Relaxed crystal structures

ReP2 (Pnnm), relaxed in r2SCAN:
{"group": "Pnnm", "cell": {"a": 5.257, "b": 6.077, "c": 2.856}, "sites": [["Re", "2a", 0, 0, 0], ["P", "4g", 0.1637, 0.3773, 0]]}

ReP2 (C2/m), relaxed in r2SCAN:
{"group": "C2/m", "cell": {"a": 8.207, "b": 3.397, "c": 7.212, "beta": 120.4}, "sites": [["Re", "4i", 0.1574, 0, 0.2059], ["P", "4i", 0.4035, 0, 0.098], ["P", "4i", 0.1443, 0, 0.5346]]}

TiP2 (C2/m), relaxed in r2SCAN:
{"group": "C2/m", "cell": {"a": 8.536, "b": 3.2, "c": 7.773, "beta": 119.07}, "sites": [["Ti", "4i", 0.158, 0, 0.2018], ["P", "4i", 0.3812, 0, 0.0701], ["P", "4i", 0.1458, 0, 0.5246]]}

TiP2 (Cmc21), relaxed in r2SCAN:
{"group": "Cmc2_1", "cell": {"a": 3.263, "b": 11.442, "c": 5.112}, "sites": [["Ti", "4a", 0, 0.0936, 0], ["P", "4a", 0, 0.3039, 0.1928], ["P", "4a", 0, 0.429, 0.8701]]}
